Relaxed structures: Cmcm CrB(010) on R-3m CuGaO2(01-12)

2 cells of CrB(010) on 1 of CuGaO2(01-12), with [001] along [2-1-10]; the film is strained by +2.9% and +2.1% in the plane and −1.0% along its normal. The learned potential PET-MAD placed the film on the substrate, for up to three pairs of terminations. DFT then relaxed up to 6 Å on each side of the interface, with the rest of the substrate held and the rest of the film rigid, and the same atoms of each slab alone.

The interface (12 B, 12 Cr, 9 Cu, 9 Ga and 18 O atoms), relaxed in r2SCAN+rVV10:
60
Lattice="2.96 0 0 0 5.9763 0 0 0 46.08" pbc="T T F"
O 2.959 1.851 7.107
Cu 0.001 0.082 7.677
Ga 1.479 2.864 7.694
O 0.001 4.229 8.061
O 1.481 2.615 9.611
Ga 0 3.848 10.046
Cu 1.483 0.838 10.112
O 1.481 5.037 10.585
O 0 3.352 11.984
Cu 0 1.578 12.513
Ga 1.48 4.566 12.513
O 0 5.78 13.043
O 1.48 4.085 14.44
Cu 1.48 2.311 14.97
Ga 0 5.299 14.97
O 1.48 0.537 15.499
O 0 4.818 16.897
Ga 1.48 0.056 17.426
Cu 0 3.044 17.426
O 0 1.27 17.956
O 1.48 5.551 19.353
Ga 0 0.789 19.882
Cu 1.48 3.777 19.882
O 1.48 2.003 20.412
O 0 0.308 21.809
Ga 1.48 1.522 22.339
Cu 0 4.51 22.339
O 0 2.733 22.844
O 1.481 1.061 24.278
Ga 0.001 2.305 24.772
Cu 1.48 5.246 24.76
O 1.481 3.457 25.268
O 2.96 1.899 26.832
Cu 2.959 0.113 27.043
Ga 1.48 3.125 27.302
O 0 4.338 27.396
Cr 0 1.554 29.301
Cr 0 4.563 29.357
B 1.48 0.069 29.788
B 1.48 3.053 29.766
B 0 0.083 30.824
B 0 3.055 30.811
Cr 1.48 1.571 31.448
Cr 1.48 4.551 31.458
Cr 0 0.076 33.065
Cr 0 3.056 33.062
B 1.48 1.566 33.67
B 1.48 4.554 33.67
B 0 1.567 34.681
B 0 4.555 34.681
Cr 1.481 0.073 35.284
Cr 1.481 3.061 35.284
Cr 0.002 1.569 36.894
Cr 0.002 4.557 36.894
B 1.48 0.072 37.51
B 1.48 3.06 37.51
B 0.001 0.07 38.591
B 0.001 3.058 38.591
Cr 1.479 1.564 39
Cr 1.479 4.552 39

The slab of R-3m CuGaO2(01-12) alone (9 Cu, 9 Ga and 18 O atoms), relaxed in r2SCAN+rVV10:
36
Lattice="2.96 0 0 0 5.9763 0 0 0 34.56" pbc="T T F"
O 2.959 1.851 6.96
Cu 0.001 0.082 7.53
Ga 1.479 2.864 7.547
O 0.001 4.229 7.915
O 1.481 2.615 9.464
Ga 0 3.848 9.899
Cu 1.483 0.838 9.965
O 1.481 5.037 10.438
O 0 3.352 11.837
Cu 0 1.578 12.367
Ga 1.48 4.566 12.367
O 0 5.78 12.896
O 1.48 4.085 14.294
Cu 1.48 2.311 14.823
Ga 0 5.299 14.823
O 1.48 0.537 15.352
O 0 4.818 16.75
Ga 1.48 0.056 17.279
Cu 0 3.044 17.279
O 0 1.27 17.809
O 1.48 5.551 19.206
Ga 0 0.789 19.736
Cu 1.48 3.777 19.736
O 1.48 2.003 20.265
O 0 0.308 21.663
Ga 1.48 1.522 22.192
Cu 0 4.51 22.192
O 0 2.73 22.715
O 1.48 1.052 24.125
Cu 1.48 5.251 24.592
Ga 0 2.245 24.652
O 1.48 3.477 25.096
O 0.001 1.857 26.642
Cu 0 0.03 27.025
Ga 1.48 3.222 27.008
O 0.001 4.24 27.585

The strained slab of Cmcm CrB(010) alone (12 B and 12 Cr atoms), relaxed in r2SCAN+rVV10:
24
Lattice="2.96 0 0 0 5.9763 0 0 0 23.04" pbc="T T F"
Cr 0 1.558 6.723
Cr 0 4.546 6.723
B 1.48 0.064 7.079
B 1.48 3.052 7.079
B 0 0.064 8.174
B 0 3.052 8.174
Cr 1.48 1.558 8.804
Cr 1.48 4.546 8.804
Cr 0 0.064 10.412
Cr 0 3.052 10.412
B 1.48 1.558 11.016
B 1.48 4.546 11.016
B 0 1.558 12.027
B 0 4.546 12.027
Cr 1.481 0.064 12.63
Cr 1.481 3.052 12.63
Cr 0.001 1.56 14.24
Cr 0.001 4.548 14.24
B 1.48 0.063 14.856
B 1.48 3.051 14.856
B 0.001 0.061 15.937
B 0.001 3.05 15.937
Cr 1.479 1.556 16.346
Cr 1.479 4.544 16.346

The interface (12 B, 12 Cr, 9 Cu, 9 Ga and 18 O atoms), relaxed in r2SCAN+rVV10:
60
Lattice="2.96 0 0 0 5.9763 0 0 0 46.08" pbc="T T F"
O 2.959 1.851 6.812
Cu 0.001 0.082 7.382
Ga 1.479 2.864 7.399
O 0.001 4.229 7.766
O 1.481 2.615 9.316
Cu 1.483 0.838 9.817
Ga 0 3.848 9.751
O 1.481 5.037 10.29
O 0 3.352 11.689
Cu 0 1.578 12.219
Ga 1.48 4.566 12.219
O 0 5.78 12.748
O 1.48 4.085 14.145
Cu 1.48 2.311 14.675
Ga 0 5.299 14.675
O 1.48 0.537 15.204
O 0 4.818 16.602
Ga 1.48 0.056 17.131
Cu 0 3.044 17.131
O 0 1.27 17.661
O 1.48 5.551 19.058
Ga 0 0.789 19.588
Cu 1.48 3.777 19.588
O 1.48 2.003 20.117
O 0 0.308 21.515
Ga 1.48 1.522 22.044
Cu 0 4.51 22.044
O 2.96 2.728 22.561
O 1.479 1.05 23.981
Cu 1.479 5.23 24.356
Ga 2.959 2.257 24.5
O 1.478 3.49 24.938
O 2.958 1.939 26.473
Ga 1.478 3.244 26.885
O 2.958 4.427 27.256
Cu 2.957 0.353 27.541
B 1.477 0.209 29.107
B 1.477 3.118 29.224
Cr 2.957 4.614 29.391
Cr 2.957 1.692 29.582
Cr 1.477 0.158 31.195
Cr 1.477 3.191 31.231
B 2.957 1.673 31.793
B 2.957 4.666 31.781
B 1.477 1.671 32.808
B 1.477 4.669 32.814
Cr 2.957 0.183 33.422
Cr 2.957 3.169 33.43
Cr 1.477 1.677 35.042
Cr 1.477 4.665 35.042
B 2.956 0.182 35.641
B 2.956 3.17 35.641
B 1.476 0.181 36.7
B 1.476 3.169 36.7
Cr 2.957 1.674 37.225
Cr 2.957 4.662 37.225
Cr 1.478 0.181 38.959
Cr 1.478 3.169 38.959
B 2.959 1.676 39.285
B 2.959 4.664 39.285

The strained slab of Cmcm CrB(010) alone (12 B and 12 Cr atoms), relaxed in r2SCAN+rVV10:
24
Lattice="2.96 0 0 0 5.9763 0 0 0 24" pbc="T T F"
B 1.475 0.177 6.902
B 1.475 3.165 6.902
Cr 2.955 1.671 7.295
Cr 2.955 4.659 7.295
Cr 1.475 0.177 8.987
Cr 1.475 3.165 8.987
B 2.955 1.671 9.558
B 2.955 4.659 9.558
B 1.475 1.671 10.582
B 1.475 4.659 10.582
Cr 2.955 0.177 11.188
Cr 2.955 3.165 11.188
Cr 1.475 1.671 12.81
Cr 1.475 4.659 12.81
B 2.955 0.176 13.409
B 2.955 3.164 13.409
B 1.475 0.175 14.467
B 1.475 3.163 14.467
Cr 2.956 1.668 14.993
Cr 2.956 4.657 14.993
Cr 1.477 0.176 16.726
Cr 1.477 3.164 16.726
B 2.957 1.67 17.053
B 2.957 4.658 17.053
